Relaxed structures from a DFT study of the aqueous oxidation of the Si-Ge bond of SiH-Ge at a corner of a ten-atom cage cut from silicon and capped with H, as on a (111) face, with Si elsewhere (a cluster model of SiGe) by H2O2; 3 further explicit waters

They can include metastable forms and fragments. Learned potentials proposed many of the starting structures.

The reactants' complex (1 Ge, 24 H, 5 O and 9 Si atoms, singlet), relaxed in B3LYP-D4 in a continuum of water:
39
pbc="F F F"
Si 3.352 1.307 -2.305
Si 3.117 0.99 0.008
Si 3.44 -1.281 0.512
Si 1.86 -2.589 -0.628
Si 2.086 -2.249 -2.939
Si 1.758 0.019 -3.45
Si -0.391 0.685 -2.78
Si -0.655 0.394 -0.467
Si 0.964 1.652 0.671
Ge -0.335 -1.92 0.067
O -4.708 -0.873 2.295
O -3.486 -1.461 1.799
O -2.629 2.442 2.618
O -1.685 -0.075 3.341
O -4.643 1.503 1.032
H 4.724 0.912 -2.732
H 3.17 2.748 -2.639
H 4.133 1.81 0.732
H 3.304 -1.493 1.981
H 4.819 -1.686 0.12
H 2.076 -4.03 -0.308
H 1.09 -3.079 -3.672
H 3.444 -2.669 -3.385
H 1.909 0.226 -4.92
H -0.6 2.117 -3.138
H -1.415 -0.116 -3.509
H -2.02 0.835 -0.068
H 0.813 1.452 2.14
H 0.778 3.103 0.391
H -0.473 -2.143 1.589
H -1.401 -2.786 -0.641
H -3.896 1.911 1.54
H -2.796 -1.03 2.364
H -2.191 1.6 2.878
H -1.943 2.962 2.174
H -1.753 -0.245 4.294
H -0.773 -0.313 3.106
H -4.748 -0.008 1.796
H -4.293 1.377 0.136

The products' complex (1 Ge, 24 H, 5 O and 9 Si atoms, singlet), relaxed in B3LYP-D4 in a continuum of water:
39
pbc="F F F"
Si -0.269 -3.764 -0.474
Si -1.402 -3.247 1.517
Si -3.185 -1.837 0.936
Si -2.36 0.183 0.081
Si -0.833 -0.149 -1.676
Si 0.771 -1.829 -1.302
Si 2.432 -1.243 0.249
Si 1.362 -0.493 2.198
Si 0.067 -2.265 3.069
Ge -1.279 1.341 1.878
O 0.491 0.848 1.768
O 1.716 2.85 0.26
O 0.728 3.588 -3.423
O -0.407 4.055 -0.962
O 2.702 2.073 -2.222
H -1.243 -4.301 -1.464
H 0.762 -4.81 -0.229
H -1.958 -4.495 2.118
H -4.019 -2.521 -0.091
H -4.046 -1.552 2.117
H -3.481 1.041 -0.399
H -1.628 -0.561 -2.869
H -0.171 1.14 -2.001
H 1.401 -2.133 -2.622
H 3.252 -2.452 0.541
H 3.333 -0.194 -0.304
H 2.351 -0.106 3.245
H -0.685 -1.849 4.285
H 1.054 -3.306 3.479
H -1.227 2.871 1.759
H -1.728 0.903 3.287
H 0.221 3.764 -2.591
H 0.323 3.622 -0.448
H 2.011 2.556 -2.74
H 0.129 3.064 -3.977
H 1.343 2.097 0.768
H -1.19 3.511 -0.783
H 2.556 1.136 -2.42
H 2.106 2.463 -0.558

An intermediate (1 Ge, 24 H, 5 O and 9 Si atoms, singlet), relaxed in B3LYP-D4 in a continuum of water:
39
pbc="F F F"
Si -2.105 -0.294 1.871
Si -0.445 1.341 2.125
Si -1.324 3.451 1.597
Si -1.996 3.414 -0.646
Si -3.788 1.911 -0.768
Si -2.971 -0.24 -0.308
Si -1.309 -0.848 -1.857
Si 0.767 0.158 -1.424
Si 1.392 0.822 0.752
Ge -0.173 2.503 -1.935
O 1.709 -2.384 -2.229
O 1.656 -1.52 -1.058
O 3.115 -3.494 1.704
O 4.085 -1.968 -0.024
O 0.804 -3.226 0.817
H -3.196 -0.076 2.865
H -1.524 -1.641 2.15
H 0.025 1.334 3.544
H -0.268 4.481 1.817
H -2.45 3.774 2.521
H -2.46 4.777 -1.05
H -4.388 1.914 -2.134
H -4.88 2.258 0.188
H -4.089 -1.227 -0.401
H -1.79 -0.439 -3.209
H -1.253 -2.339 -1.864
H 1.693 0.35 -2.581
H 2.207 -0.184 1.494
H 2.245 2.041 0.634
H -0.67 2.624 -3.418
H 0.919 3.626 -1.869
H 2.431 -1.989 -2.752
H 0.192 -2.787 1.43
H 2.096 -3.441 1.4
H 3.617 -2.869 1.013
H 4.465 -1.163 0.363
H 3.218 -1.687 -0.437
H 3.427 -4.407 1.573
H 1.015 -2.553 0.107
